Relaxed surfaces of Bi2Zr5O13 (P21/c)

Miller indices refer to the conventional cell with roughly a = 5.2 Å, b = 38.4 Å, c = 5.3 Å, beta = 99.0°. A slab's termination, or an adsorbate's site, needn't be the most stable one. Unless it was free, the lattice is the bulk crystal's, which may come from another functional.

A (010) slab (8 Bi, 52 O and 20 Zr atoms), relaxed in PBEsol:
80
Lattice="5.1247 0 0 -0.7746 5.2472 0 0 0 51.884" pbc="T T F"
O 0.451 1.728 7.603
Bi 0.929 3.688 8.258
Bi 3.663 1.463 8.538
O 4.086 3.613 9.068
O 1.926 2.597 9.902
O 1.515 5.14 9.926
O 4.622 0.912 10.329
Zr 3.072 4.18 10.944
Zr 1.299 1.123 11.332
O -0.274 4.405 11.94
O 2.436 2.734 12.391
O 2.83 0.099 12.503
O 0.13 1.779 12.923
Zr 0.86 3.722 13.519
Zr 3.5 1.524 13.965
O 4.241 3.471 14.573
O 1.54 5.14 15.002
O 1.934 2.52 15.084
O 4.627 0.842 15.519
Zr 3.088 4.145 16.129
Zr 1.264 1.101 16.56
O -0.275 4.406 17.17
O 2.418 2.726 17.601
O 2.812 0.106 17.691
O 0.109 1.777 18.117
Zr 0.851 3.722 18.723
Zr 3.492 1.524 19.172
O 4.221 3.472 19.767
O 1.513 5.15 20.193
O 1.917 2.508 20.283
O 4.616 0.855 20.768
Zr 3.038 4.125 21.345
Zr 1.277 1.083 21.762
O -0.31 4.347 22.393
O 2.806 0.098 22.776
O 2.343 2.706 22.77
O 0.25 1.64 23.654
Bi 0.802 3.77 24.062
Bi 3.491 1.476 24.6
O 3.89 3.524 25.19
O 4.278 0.901 26.694
Bi 3.104 4.1 27.284
Bi 1.189 1.146 27.822
O -0.137 4.264 28.23
O 2.73 0.082 29.114
O 2.419 2.721 29.108
O 0.077 1.723 29.492
Zr 0.89 3.707 30.122
Zr 3.425 1.501 30.539
O 4.229 3.478 31.116
O 1.53 5.131 31.601
O 1.9 2.527 31.691
O 4.609 0.849 32.117
Zr 3.105 4.148 32.712
Zr 1.238 1.099 33.161
O -0.278 4.4 33.768
O 2.424 2.73 34.193
O 2.806 0.103 34.283
O 0.112 1.782 34.714
Zr 0.877 3.725 35.324
Zr 3.475 1.522 35.755
O 4.24 3.466 36.365
O 1.546 5.143 36.8
O 1.927 2.516 36.882
O 4.629 0.847 37.311
Zr 3.113 4.148 37.919
Zr 1.248 1.098 38.365
O -0.257 4.403 38.961
O 2.442 2.722 39.381
O 2.824 0.11 39.493
O 0.113 1.782 39.944
Zr 0.912 3.746 40.552
Zr 3.459 1.557 40.94
O 4.235 3.536 41.555
O 1.903 2.517 41.958
O 1.539 5.221 41.982
O 4.474 0.99 42.816
Bi 3.276 4.086 43.346
Bi 1.317 1.064 43.626
O 0.064 4.352 44.281

A (011) slab (16 Bi, 104 O and 40 Zr atoms), relaxed in PBEsol with the first 68 atoms held:
160
Lattice="5.1247 0 0 -0.7746 38.7451 0 0 0 26.9744" pbc="T T F"
Zr 2.087 4.396 11.322
Bi 4.322 7.136 11.305
O 2.287 34.209 11.313
O 1.235 8.286 11.395
O 3.225 14.863 11.505
O 0.636 26.126 11.524
O 0.276 0.221 11.61
O 2.707 12.276 11.662
O -0.111 17.959 11.834
O 2.805 31.675 11.856
Zr 1.651 19.025 11.95
Zr 3.878 21.67 12.015
Zr 1.263 37.97 12.008
Zr 4.274 1.852 12.077
O 0.903 2.921 12.183
O -0.51 33.767 12.333
O 0.496 20.659 12.408
O 2.782 6.001 12.535
O -0.076 12.791 12.599
Zr 1.7 13.859 12.677
Zr 3.887 16.512 12.721
O 2.73 25.396 12.699
Zr 1.276 32.813 12.695
O 2.304 22.904 12.839
Zr 3.491 35.439 12.781
O 0.109 36.519 12.888
O 3.208 3.563 13.069
O 0.516 15.511 13.11
O 2.707 0.877 13.215
O 4.277 27.903 13.183
Bi 3.935 11.215 13.395
O 2.805 20.277 13.419
O 4.876 7.019 13.47
Bi 1.635 7.979 13.504
Bi 3.49 30.055 13.47
O 0.249 31.015 13.504
O 2.319 17.757 13.555
Bi 1.19 26.819 13.579
O 0.848 10.132 13.791
O 2.418 37.158 13.76
O 4.609 22.524 13.864
O 1.916 34.471 13.906
O 5.016 1.515 14.086
O 2.821 15.13 14.136
Zr 1.634 2.595 14.193
Zr 3.849 5.222 14.279
O 2.395 12.638 14.276
Zr 1.238 21.523 14.253
Zr 3.425 24.175 14.298
O 0.076 25.244 14.376
O 2.343 32.033 14.44
O 0.51 4.268 14.641
O 4.629 17.376 14.566
O 4.221 35.113 14.791
Zr 0.85 36.182 14.898
Zr 3.861 0.064 14.966
Zr 1.246 16.364 14.959
Zr 3.474 19.01 15.024
O 2.32 6.359 15.118
O 0.111 20.076 15.141
O 2.417 25.759 15.313
O 4.489 11.909 15.45
O -0.276 37.814 15.364
O 1.899 23.172 15.47
O 3.89 29.748 15.579
O 2.838 3.826 15.661
Bi 0.803 30.899 15.67
Zr 3.038 33.638 15.652
O 3.468 23.738 7.511
O 0.114 5.71 7.858
O 3.422 2.925 7.959
Bi 1.877 6.76 7.996
Bi 2.492 25.429 8.063
O 3.353 19.268 8.381
O 0.597 21.723 8.447
O 0.661 0.618 8.694
O 1.013 8.494 8.707
O 2.831 36.682 8.664
Zr 4.464 4.284 9.013
Zr 2.201 1.85 9.104
O 3.141 14.101 9.074
Zr 4.625 23.191 9.097
O 0.89 24.661 9.125
O 2.845 32.156 9.101
O 0.371 16.663 9.193
Zr 2.179 20.644 9.159
O -0.019 34.44 9.442
O 1.049 3.37 9.561
O 2.854 5.599 9.651
Zr 3.91 38.013 9.71
Zr 4.394 18.212 9.774
Zr 1.635 35.536 9.792
Zr 1.972 15.515 9.851
O 0.877 19.428 9.991
O 3.316 25.108 9.957
Bi 1.477 10.069 10.108
O 4.846 11.17 10.057
O 2.921 22.388 10.149
Bi 1.856 30.522 10.154
O 0.44 37.017 10.265
Zr 4.016 33.054 10.382
O 3.097 0.537 10.465
Zr 4.164 13.107 10.532
O 0.153 29.001 10.497
O 3.463 3.077 10.55
O 0.778 14.207 10.682
O 2.749 17.272 10.811
O 0.2 5.363 10.892
O 3.219 19.98 10.91
O 0.44 31.881 10.863
O 0.069 23.123 11.135
Bi 4.109 27.38 11.093
Zr 1.764 24.325 11.22
O 2.801 36.723 11.253
O 2.323 1.311 15.721
Zr 3.361 13.71 15.754
O -0.069 14.911 15.84
Bi 1.015 10.655 15.882
O 4.685 6.154 16.112
O 1.906 18.055 16.064
O -0.2 32.671 16.082
O 2.376 20.763 16.163
O 4.347 23.827 16.292
Zr 0.96 24.928 16.442
O 1.662 34.958 16.424
O -0.153 9.034 16.477
O 2.027 37.497 16.51
Zr 1.109 4.981 16.592
O 4.684 1.017 16.71
Bi 3.269 7.513 16.821
O 2.204 15.646 16.825
O 0.279 26.865 16.917
Bi 3.648 27.966 16.867
O 1.809 12.926 17.017
O 4.247 18.607 16.983
Zr 3.153 22.52 17.124
Zr 3.489 2.499 17.183
Zr 0.73 19.822 17.201
Zr 1.215 0.021 17.265
O 2.27 32.435 17.324
O 4.075 34.664 17.413
O 0.019 3.595 17.532
O 4.235 13.374 17.849
Zr 2.945 17.391 17.815
O -0.371 21.371 17.782
O 2.28 5.879 17.873
Zr 0.499 14.844 17.878
O 1.984 23.934 17.9
Zr 2.924 36.185 17.87
Zr 0.661 33.75 17.961
O 2.293 1.353 18.31
O 4.112 29.54 18.268
O -0.661 37.416 18.281
O 4.527 16.312 18.527
O 1.772 18.767 18.594
Bi 2.632 12.606 18.911
Bi 3.247 31.274 18.978
O 1.702 35.109 19.015
O -0.114 32.325 19.116
O 1.657 14.296 19.463

A (100) slab (24 Bi, 156 O and 60 Zr atoms), relaxed in PBEsol with the first 104 atoms held:
240
Lattice="5.304 0 0 0 38.3881 0 0 0 29.5547" pbc="T T F"
O 1.064 26.503 11.757
O 3.716 31.079 11.757
O 3.566 3.423 11.856
O 0.919 4.424 11.863
O 3.571 14.77 11.863
O 0.914 15.771 11.856
O 3.558 20.019 11.872
O 0.91 20.966 11.875
O 3.61 25.243 11.915
O 0.958 32.339 11.915
O 3.562 36.616 11.875
O 0.906 37.563 11.872
O 4.398 0.825 12.613
O 1.742 1.772 12.609
O 4.346 6.049 12.57
O 1.694 13.145 12.57
O 4.394 17.422 12.609
O 1.746 18.369 12.613
O 4.39 22.617 12.629
O 1.733 23.618 12.622
O 4.385 33.964 12.622
O 1.738 34.965 12.629
O 1.588 7.309 12.728
O 4.24 11.885 12.728
O 4.288 28.039 12.949
O 1.636 29.543 12.949
Zr 3.558 2.378 13.627
Bi 3.614 7.718 13.587
Bi 0.962 11.476 13.587
Zr 0.906 16.816 13.627
Zr 0.905 22.022 13.636
Bi 0.951 27.45 13.644
Bi 3.603 30.132 13.644
Zr 3.557 35.56 13.636
Zr 0.905 0.216 13.653
Zr 0.885 5.418 13.663
Zr 3.537 13.776 13.663
Zr 3.557 18.979 13.653
Zr 3.57 24.195 13.705
Zr 0.918 33.387 13.705
O 4.874 3.848 14.491
O 2.201 3.939 14.505
O 2.222 15.346 14.491
O 4.853 15.255 14.505
O 2.209 20.54 14.516
O 4.863 20.452 14.522
O 2.216 25.626 14.523
O 4.868 31.956 14.523
O 4.861 37.042 14.516
O 2.211 37.131 14.522
O 4.872 25.621 14.599
O 2.22 31.961 14.599
O 2.344 1.257 15.033
O 4.999 1.346 15.039
O 2.335 6.427 14.955
O 4.992 6.432 15.032
O 2.339 12.762 15.032
O 4.987 12.767 14.955
O 2.347 17.848 15.039
O 4.996 17.937 15.033
O 2.333 23.042 15.064
O 5.007 23.133 15.05
O 2.355 34.449 15.05
O 4.985 34.54 15.064
Zr 0.998 2.828 15.919
Zr 3.637 5.001 15.85
Bi 0.953 8.256 15.911
Bi 3.605 10.938 15.911
Zr 0.985 14.193 15.85
Zr 3.65 16.366 15.919
Zr 0.998 19.41 15.902
Zr 3.65 21.572 15.927
Zr 1.018 24.612 15.892
Zr 3.67 32.97 15.892
Zr 0.998 36.01 15.927
Zr 3.65 38.173 15.902
Bi 3.594 26.912 15.967
Bi 0.942 30.67 15.967
O 2.92 8.845 16.605
O 0.268 10.349 16.605
O 0.316 26.503 16.826
O 2.968 31.079 16.826
O 2.818 3.423 16.925
O 0.171 4.424 16.933
O 2.823 14.77 16.933
O 0.166 15.771 16.925
O 2.81 20.019 16.942
O 0.162 20.966 16.945
O 2.814 36.616 16.945
O 0.158 37.563 16.942
O 2.862 25.243 16.985
O 0.21 32.339 16.985
O 3.598 6.049 17.64
O 0.946 13.145 17.64
O 3.65 0.825 17.683
O 0.993 1.772 17.679
O 3.645 17.422 17.679
O 0.998 18.369 17.683
O 3.641 22.617 17.699
O 0.984 23.618 17.692
O 3.636 33.964 17.692
O 0.989 34.965 17.699
O 0.839 7.309 17.798
O 3.491 11.885 17.798
O 2.4 6.441 7.189
O 5.052 12.753 7.189
O 5.167 5.375 7.448
O 2.515 13.819 7.448
O 0.105 0.9 7.608
O 2.757 1.551 7.587
O 0.105 17.643 7.587
O 2.757 18.295 7.608
O 0.16 22.927 7.631
O 2.812 23.449 7.625
O 0.16 34.133 7.625
O 2.812 34.655 7.631
Bi 4.205 7.101 7.945
Bi 1.553 12.093 7.945
Bi 1.626 27.296 8.352
Bi 4.278 30.286 8.352
Zr 1.698 0.309 8.648
Zr 4.336 2.173 8.63
Zr 1.567 5.315 8.6
Zr 4.219 13.879 8.6
Zr 1.684 17.022 8.63
Zr 4.35 18.885 8.648
Zr 1.7 22.25 8.711
Zr 4.348 24.097 8.7
Zr 1.696 33.485 8.7
Zr 4.352 35.332 8.711
O 0.301 25.786 9.315
O 0.249 28.707 9.262
O 2.901 28.875 9.262
O 2.953 31.796 9.315
O 2.948 3.877 9.391
O 0.296 15.317 9.391
O 0.343 20.518 9.391
O 2.994 20.631 9.425
O 2.902 25.841 9.367
O 0.25 31.741 9.367
O 0.342 36.952 9.425
O 2.995 37.064 9.391
O 0.3 3.716 9.49
O 2.952 15.478 9.49
O 3.107 6.435 9.796
O 0.455 12.759 9.796
O 0.434 6.405 9.877
O 3.086 12.789 9.877
O 3.138 1.213 10.071
O 0.5 1.268 10.075
O 3.152 17.926 10.075
O 0.486 17.981 10.071
O 3.127 23.141 10.123
O 0.485 23.242 10.13
O 3.137 34.34 10.13
O 0.475 34.441 10.123
Zr 4.38 4.998 10.745
Zr 1.728 14.196 10.745
Bi 1.692 8.259 10.818
Bi 4.344 10.935 10.818
Zr 1.78 19.467 10.835
Bi 4.313 27.097 10.832
Bi 1.661 30.485 10.832
Zr 4.432 38.115 10.835
Zr 1.754 2.842 10.879
Zr 4.406 16.353 10.879
Zr 4.416 21.563 10.87
Zr 1.8 24.744 10.943
Zr 4.452 32.839 10.943
Zr 1.764 36.019 10.87
O 3.617 8.89 11.559
O 0.965 10.305 11.559
O 3.591 28.084 17.995
O 0.939 29.499 17.995
Zr 0.103 5.55 18.611
Zr 2.755 13.644 18.611
Zr 0.124 0.273 18.72
Zr 2.792 2.369 18.685
Bi 2.894 7.903 18.722
Bi 0.242 11.291 18.722
Zr 0.14 16.825 18.685
Zr 2.776 18.921 18.72
Zr 0.15 22.036 18.676
Bi 0.212 27.453 18.737
Bi 2.864 30.129 18.737
Zr 2.802 35.547 18.676
Zr 2.828 24.192 18.809
Zr 0.176 33.39 18.809
O 4.081 3.947 19.431
O 1.419 4.048 19.425
O 4.071 15.146 19.425
O 1.429 15.247 19.431
O 4.069 20.407 19.484
O 1.403 20.462 19.48
O 4.055 37.12 19.48
O 1.417 37.175 19.484
O 1.47 25.599 19.678
O 4.122 31.983 19.678
O 4.101 25.629 19.759
O 1.449 31.953 19.759
O 4.214 1.436 20.13
O 1.562 17.758 20.13
O 1.604 22.91 20.065
O 4.256 34.672 20.065
O 1.561 1.324 20.164
O 1.603 6.592 20.24
O 4.306 6.647 20.188
O 1.654 12.547 20.188
O 4.255 12.602 20.24
O 4.213 17.87 20.164
O 4.26 23.071 20.164
O 1.608 34.511 20.164
O 1.654 9.513 20.293
O 4.306 9.681 20.293
Zr 0.204 3.056 20.844
Zr 2.856 16.138 20.844
Zr 2.86 4.903 20.854
Zr 0.208 14.291 20.854
Zr 0.205 19.503 20.907
Zr 2.871 21.367 20.924
Zr 0.219 36.216 20.924
Zr 2.857 38.079 20.907
Zr 0.336 24.509 20.955
Zr 2.988 33.073 20.955
Bi 0.278 8.102 21.203
Bi 2.93 11.092 21.203
Bi 3.003 26.295 21.61
Bi 0.351 31.287 21.61
O 1.744 3.733 21.924
O 4.395 4.255 21.93
O 1.743 14.939 21.93
O 4.396 15.461 21.924
O 1.798 20.094 21.946
O 4.45 37.489 21.946
O 4.451 20.746 21.968
O 1.799 36.837 21.968
O 2.041 24.569 22.107
O 4.693 33.013 22.107
O 4.808 25.635 22.365
O 2.156 31.947 22.365

A (13-1) slab (24 Bi, 156 O and 60 Zr atoms), relaxed in PBEsol with the first 124 atoms held:
240
Lattice="6.8159 0 0 -2.9964 40.1713 0 0 0 29.2651" pbc="T T F"
O 2.444 27.303 11.755
O 2.435 37.031 11.758
Zr -2.859 38.554 11.806
O -0.117 4.963 11.904
O 3.215 1.679 11.986
O 4.216 34.665 11.96
Zr 1.844 6.028 12.055
O -1.107 24.976 12.142
O 4.968 8.399 12.198
Zr 0.399 26.512 12.181
Zr 0.418 37.974 12.161
O 1.944 39.503 12.233
Zr 1.91 18.32 12.287
O -1.166 16.134 12.433
O 0.61 22.632 12.388
O 3.923 19.344 12.469
Zr 3.748 25.94 12.617
O -1.547 37.205 12.636
Zr 5.193 6.254 12.737
O 3.699 11.414 12.738
O -1.532 27.412 12.683
O 0.241 34.052 12.666
O 0.308 7.281 12.829
O 2.081 13.922 12.812
O 3.666 29.92 12.757
Zr 2.171 35.079 12.758
O 2.096 4.129 12.859
Zr 3.616 15.394 12.878
O 3.442 21.989 13.026
O -0.061 18.701 13.107
O 1.715 25.199 13.062
Zr -1.361 23.014 13.208
O 5.421 1.831 13.262
Zr 0.131 3.36 13.334
Zr 0.15 14.822 13.314
O 2.397 32.934 13.297
O 1.655 16.358 13.353
Zr -1.295 35.306 13.44
O 3.148 6.668 13.535
O -2.666 39.654 13.509
O 0.666 36.37 13.591
Zr 3.408 2.78 13.689
O 4.93 4.303 13.738
O 4.921 14.031 13.74
Zr 1.916 23.293 13.827
O 0.624 27.98 13.834
Bi 1.867 11.683 13.866
O -1.168 21.145 13.995
O 3.933 24.3 14.025
Bi 0.404 32.269 14.068
O 0.177 39.005 14.146
O 1.437 2.003 14.151
O 1.926 9.395 14.18
O 3.487 35.667 14.225
Bi 3.725 31.633 14.304
Zr 2.165 40.045 14.312
Bi 5.188 12.075 14.419
O 2.144 18.848 14.378
Zr 3.663 20.371 14.439
O 3.452 26.85 14.524
O -1.591 33.48 14.504
O 3.869 16.51 14.612
O 0.367 13.321 14.741
O -0.049 23.662 14.653
O 5.411 6.691 14.761
Zr 0.156 19.8 14.827
Bi -1.369 28.096 14.846
O 1.675 21.323 14.887
Zr 1.654 0.127 14.954
O 0.332 4.504 15.04
Bi 0.095 8.538 14.961
O 3.642 1.166 15.119
O 1.893 30.776 15.085
O 2.382 38.168 15.114
Bi 3.416 7.902 15.197
O -0.113 15.872 15.24
O 4.988 19.026 15.27
O 3.195 12.191 15.431
Zr 1.904 16.878 15.438
Bi 1.952 28.489 15.399
O -1.101 26.141 15.525
O -1.111 35.869 15.528
Zr 0.411 37.391 15.576
O 3.154 3.801 15.674
O 0.671 33.503 15.73
O 6.486 0.517 15.756
Zr 5.115 4.865 15.825
O 2.164 23.813 15.913
Zr 3.688 36.812 15.931
O 1.423 7.237 15.968
Zr 3.669 25.349 15.951
O -1.601 38.34 16.003
Zr 5.181 17.157 16.057
O 2.105 14.972 16.203
O 0.378 18.182 16.239
O 3.881 21.47 16.158
Zr 0.203 24.778 16.387
O 3.512 32.89 16.436
O 1.723 36.042 16.406
Zr 1.648 5.092 16.507
O 0.154 10.252 16.508
O 1.739 26.25 16.453
O 0.121 28.757 16.527
Zr -1.374 33.917 16.528
O 5.367 2.967 16.629
O 3.579 6.119 16.599
O 5.351 12.759 16.582
Zr 0.071 14.231 16.648
O -0.103 20.827 16.796
O 4.985 24.037 16.832
O 3.21 17.539 16.877
O 1.876 0.669 17.032
Zr 1.909 21.851 16.978
Zr 3.402 2.197 17.104
Zr 3.421 13.66 17.084
O 4.926 15.196 17.123
O -1.148 31.772 17.068
Zr 1.976 34.143 17.21
O -0.397 5.506 17.305
O 0.604 38.492 17.279
O 3.937 35.208 17.361
Zr 6.679 1.617 17.459
O 1.385 3.14 17.508
O 1.376 12.868 17.51
O 0.485 7.353 7.746
O 3.5 5.687 8.161
Zr 5.472 6.924 8.487
O 3.842 8.176 8.559
O 2.07 16.14 8.633
O 4.046 24.411 8.733
Zr 2.166 7.109 8.804
O 5.466 15.056 8.803
O 5.751 4.926 8.888
O 0.474 12.453 9.193
O 0.169 22.97 9.329
O 2.012 2.876 9.437
Zr 3.849 16.006 9.547
Zr 0.258 16.15 9.48
Zr 3.645 4.322 9.627
O 5.3 17.443 9.644
O -0.893 34.194 9.633
Zr 2.256 24.107 9.657
O 3.815 0.607 9.768
O 1.692 5.35 10.002
O 2.47 22.131 10.048
Zr 0.225 3.885 10.077
Zr -1.261 24.297 10.075
O 4.184 29.066 10.115
O 5.082 2.995 10.212
O 6.17 7.336 10.236
Bi 5.507 12.648 10.168
O 0.623 25.3 10.218
O 5.363 10.4 10.332
Bi 4.122 33.348 10.36
Zr 2.036 1.005 10.518
O -2.977 40.145 10.463
O -1.229 20.122 10.63
Bi 0.505 33.024 10.576
Zr 0.352 21.507 10.709
O 2.081 7.762 10.761
Bi 1.81 13.067 10.771
O 0.222 28.016 10.807
O 1.941 34.558 10.772
O 3.718 14.571 10.893
O 0.677 14.883 10.907
O 0.636 17.661 10.86
Zr 5.211 1.154 11.097
O -1.599 22.534 11.144
O 3.438 24.539 11.141
Bi 2.353 29.276 11.13
O -0.842 39.064 11.11
O 3.898 5.52 11.248
Zr 3.759 20.999 11.188
Bi 0.079 8.964 11.328
Bi 3.607 9.727 11.254
O 1.797 20.125 11.293
O 0.4 2.317 11.415
O -1.391 32.011 11.419
O 3.437 17.097 11.45
Zr 5.462 18.055 11.601
Bi -1.217 29.499 11.57
O -0.122 12.678 12.006
O 3.942 27.493 17.259
Bi 5.037 10.672 17.695
Zr -1.642 22.116 17.664
O 5.211 8.161 17.846
O 0.383 23.074 17.815
Bi 3.741 31.207 17.937
O 3.42 37.855 17.85
O 2.023 20.046 17.972
Bi 0.213 30.444 18.012
O -0.079 34.651 18.018
Bi 1.466 10.895 18.135
O 0.381 15.632 18.124
O 5.419 17.637 18.121
Zr 0.061 19.173 18.078
O 4.661 1.107 18.155
Zr -1.392 39.017 18.168
O 3.184 22.51 18.405
O 3.143 25.288 18.358
O 0.102 25.6 18.372
O 1.878 5.614 18.493
O 3.597 12.155 18.459
Bi 2.01 27.104 18.494
O 1.738 32.41 18.504
Zr 3.467 18.664 18.556
O 5.049 20.049 18.635
Bi 3.315 7.147 18.689
Zr 1.784 39.166 18.747
O 6.797 0.026 18.802
Bi -0.302 6.823 18.905
O -1.543 29.771 18.933
O 3.197 14.871 19.047
O -2.351 32.835 19.029
Bi -1.687 27.524 19.097
O -1.262 37.176 19.053
O -0.364 11.105 19.15
Zr 5.081 15.874 19.19
O 1.349 18.04 19.217
Zr 3.594 36.286 19.188
O 2.128 34.821 19.263
O 0.004 39.564 19.497
O 4.713 5.977 19.632
Zr 1.563 16.064 19.608
O -1.481 22.729 19.621
Zr 0.174 35.849 19.638
Zr -0.029 24.165 19.718
Zr 3.561 24.021 19.785
O 1.808 37.295 19.828
O 3.651 17.201 19.936
O 3.346 27.718 20.072
O -1.932 35.245 20.377
O -0.227 15.76 20.532
O -1.646 25.116 20.462
Zr 1.654 33.062 20.461
O 1.75 24.031 20.632
O -0.022 31.995 20.706
Zr -1.653 33.248 20.779
O 0.32 34.484 21.104
O 3.335 32.818 21.519
